Relaxed structures: P63/mmc MnAs(10-11) on R-3m Sb2Te2Se(0001)

4 cells of MnAs(10-11) on 6 of Sb2Te2Se(0001), with [1-210] along [10-10]; the film is strained by −2.7% and −3.7% in the plane and +3.5% along its normal. The learned potential PET-MAD placed the film on the substrate, for up to three pairs of terminations. DFT then relaxed up to 6 Å on each side of the interface, with the rest of the substrate held and the rest of the film rigid, and the same atoms of each slab alone.

The interface (40 As, 40 Mn, 36 Sb, 18 Se and 36 Te atoms), relaxed in r2SCAN+rVV10:
170
Lattice="0 7.273 0 -12.5972 0 0 0 0 56" pbc="T T F"
Te -10.493 3.635 6.529
Te -6.294 3.635 6.529
Te -2.095 3.635 6.529
Te -12.592 7.272 6.529
Te -8.393 7.272 6.529
Te -4.194 7.272 6.529
Sb -10.494 1.214 8.253
Sb -6.295 1.214 8.253
Sb -2.096 1.214 8.253
Sb -12.594 4.85 8.253
Sb -8.395 4.85 8.253
Sb -4.195 4.85 8.253
Se -12.591 2.427 10.049
Se -8.392 2.427 10.049
Se -4.193 2.427 10.049
Se -10.492 6.063 10.049
Se -6.293 6.063 10.049
Se -2.094 6.063 10.049
Sb -8.398 0 11.843
Sb -4.199 0 11.843
Sb 0 0 11.843
Sb -10.498 3.636 11.843
Sb -6.299 3.636 11.843
Sb -2.099 3.636 11.843
Te -10.498 1.212 13.577
Te -6.299 1.212 13.577
Te -2.099 1.212 13.577
Te -8.398 4.849 13.577
Te -4.199 4.849 13.577
Te 0 4.849 13.577
Te -8.398 2.424 16.686
Te -4.199 2.424 16.686
Te 0 2.424 16.686
Te -10.498 6.061 16.686
Te -6.299 6.061 16.686
Te -2.099 6.061 16.686
Sb -8.398 0 18.421
Sb -4.199 0 18.421
Sb 0 0 18.421
Sb -10.498 3.636 18.421
Sb -6.299 3.636 18.421
Sb -2.099 3.636 18.421
Se -10.498 1.212 20.202
Se -6.299 1.212 20.202
Se -2.099 1.212 20.202
Se -8.398 4.849 20.202
Se -4.199 4.849 20.202
Se 0 4.849 20.202
Sb -8.398 2.424 21.983
Sb -4.199 2.424 21.983
Sb 0 2.424 21.983
Sb -10.498 6.061 21.983
Sb -6.299 6.061 21.983
Sb -2.099 6.061 21.983
Te -8.398 0 23.718
Te -4.199 0 23.718
Te 0 0 23.718
Te -10.498 3.636 23.718
Te -6.299 3.636 23.718
Te -2.099 3.636 23.718
Te -10.498 1.212 26.827
Te -6.299 1.212 26.827
Te -2.099 1.212 26.827
Te -8.398 4.849 26.827
Te -4.199 4.849 26.827
Te 0 4.849 26.827
Sb -8.398 2.424 28.561
Sb -4.199 2.424 28.561
Sb 0 2.424 28.561
Sb -10.498 6.061 28.561
Sb -6.299 6.061 28.561
Sb -2.099 6.061 28.561
Se -10.431 3.616 30.205
Se -4.258 7.237 30.23
Se -0.044 7.271 30.28
Se -8.603 0.026 30.443
Se -2.016 3.679 30.357
Se -6.137 3.62 30.545
Sb -10.719 0.573 32.11
Sb -6.364 0.33 32.266
Sb -3.708 4.413 32.288
Sb -7.547 4.925 32.334
Sb -11.574 5.022 32.466
Sb -2.741 1.663 32.567
Te -1.52 5.664 33.946
Te -8.489 0.456 34.301
Te -0.535 2.064 34.315
Te -6.147 3.98 34.63
Te -4.417 0.458 34.69
Te -10.193 4.274 34.962
Mn -1.842 0.3 35.95
Mn -8.061 2.456 36.008
Mn -1.7 3.923 36.028
Mn -8.013 5.652 36.004
As -12.264 0.32 37.34
As -6.021 2.182 37.502
As -12.292 3.95 37.496
As -6.004 5.8 37.515
Mn -4.282 0.347 37.572
Mn -10.54 5.774 37.594
Mn -10.535 2.154 37.685
Mn -4.263 3.972 37.713
As -8.82 0.341 37.811
As -2.53 2.153 37.772
As -2.528 5.774 37.752
As -8.79 3.985 37.955
Mn -6.646 0.359 39.124
Mn -0.344 2.096 39.074
Mn -0.337 5.809 39.064
Mn -6.622 3.977 39.181
As -4.405 0.328 40.229
As -10.715 5.794 40.239
As -10.717 2.148 40.268
As -4.397 3.964 40.286
Mn -9.01 0.332 40.485
Mn -2.691 2.141 40.478
Mn -8.995 3.979 40.547
Mn -2.693 5.783 40.474
As -0.962 3.96 40.731
As -0.977 0.32 40.761
As -7.286 2.15 40.792
As -7.278 5.81 40.785
Mn -11.338 0.329 41.922
Mn -5.039 2.148 41.922
Mn -11.338 3.966 41.922
Mn -5.039 5.784 41.922
As -9.121 0.329 43.135
As -2.823 2.148 43.135
As -9.121 3.966 43.135
As -2.823 5.784 43.135
Mn -1.12 0.329 43.378
Mn -7.418 2.148 43.378
Mn -1.12 3.966 43.378
Mn -7.418 5.784 43.378
As -5.715 0.329 43.62
As -12.014 2.148 43.62
As -5.715 3.966 43.62
As -12.014 5.784 43.62
Mn -3.498 0.329 44.833
Mn -9.797 2.148 44.833
Mn -3.498 3.966 44.833
Mn -9.797 5.784 44.833
As -1.282 0.329 46.046
As -7.581 2.148 46.046
As -1.282 3.966 46.046
As -7.581 5.784 46.046
Mn -5.878 0.329 46.289
Mn -12.176 2.148 46.289
Mn -5.878 3.966 46.289
Mn -12.176 5.784 46.289
As -10.473 0.329 46.531
As -4.175 2.148 46.531
As -10.473 3.966 46.531
As -4.175 5.784 46.531
Mn -8.257 0.329 47.744
Mn -1.958 2.148 47.744
Mn -8.257 3.966 47.744
Mn -1.958 5.784 47.744
As -6.04 0.329 48.957
As -12.338 2.148 48.957
As -6.04 3.966 48.957
As -12.338 5.784 48.957
Mn -10.635 0.329 49.199
Mn -4.337 2.148 49.199
Mn -10.636 3.966 49.199
Mn -4.337 5.784 49.199
As -2.634 0.329 49.442
As -8.932 2.148 49.442
As -2.634 3.966 49.442
As -8.932 5.784 49.442

The strained slab of P63/mmc MnAs(10-11) alone (40 As and 40 Mn atoms), relaxed in r2SCAN+rVV10:
80
Lattice="0 7.273 0 -12.5972 0 0 0 0 26.88" pbc="T T F"
Mn -1.732 0.204 7.18
Mn -8.031 2.022 7.18
Mn -1.732 3.84 7.18
Mn -8.031 5.659 7.18
As -12.07 0.204 7.959
As -5.771 2.022 7.959
As -12.07 3.84 7.959
As -5.771 5.659 7.959
Mn -4.201 0.204 8.45
Mn -10.5 2.022 8.45
Mn -4.201 3.841 8.45
Mn -10.5 5.659 8.45
As -8.847 0.204 8.597
As -2.549 2.022 8.597
As -8.847 3.841 8.597
As -2.549 5.659 8.597
Mn -6.566 0.204 9.693
Mn -0.267 2.022 9.693
Mn -6.566 3.84 9.693
Mn -0.267 5.659 9.693
As -4.353 0.204 10.98
As -10.652 2.022 10.98
As -4.353 3.841 10.98
As -10.652 5.659 10.98
Mn -8.896 0.204 11.206
Mn -2.598 2.022 11.206
Mn -8.896 3.84 11.206
Mn -2.598 5.659 11.206
As -0.872 0.204 11.406
As -7.171 2.022 11.406
As -0.872 3.84 11.406
As -7.171 5.659 11.406
Mn -11.268 0.204 12.591
Mn -4.969 2.022 12.591
Mn -11.268 3.841 12.591
Mn -4.969 5.659 12.591
As -9.051 0.204 13.804
As -2.752 2.022 13.804
As -9.051 3.841 13.804
As -2.752 5.659 13.804
Mn -1.049 0.204 14.046
Mn -7.348 2.022 14.046
Mn -1.049 3.841 14.046
Mn -7.348 5.659 14.046
As -5.645 0.204 14.289
As -11.944 2.022 14.289
As -5.645 3.841 14.289
As -11.944 5.659 14.289
Mn -3.428 0.204 15.502
Mn -9.727 2.022 15.502
Mn -3.428 3.841 15.502
Mn -9.727 5.659 15.502
As -1.212 0.204 16.715
As -7.51 2.022 16.715
As -1.212 3.841 16.715
As -7.51 5.659 16.715
Mn -5.807 0.204 16.957
Mn -12.106 2.022 16.957
Mn -5.807 3.841 16.957
Mn -12.106 5.659 16.957
As -10.403 0.204 17.2
As -4.104 2.022 17.2
As -10.403 3.841 17.2
As -4.104 5.659 17.2
Mn -8.186 0.204 18.413
Mn -1.888 2.022 18.413
Mn -8.186 3.841 18.413
Mn -1.888 5.659 18.413
As -5.97 0.204 19.625
As -12.268 2.022 19.625
As -5.97 3.841 19.625
As -12.268 5.659 19.625
Mn -10.565 0.204 19.868
Mn -4.267 2.022 19.868
Mn -10.565 3.841 19.868
Mn -4.267 5.659 19.868
As -2.564 0.204 20.11
As -8.862 2.022 20.11
As -2.564 3.841 20.11
As -8.862 5.659 20.11
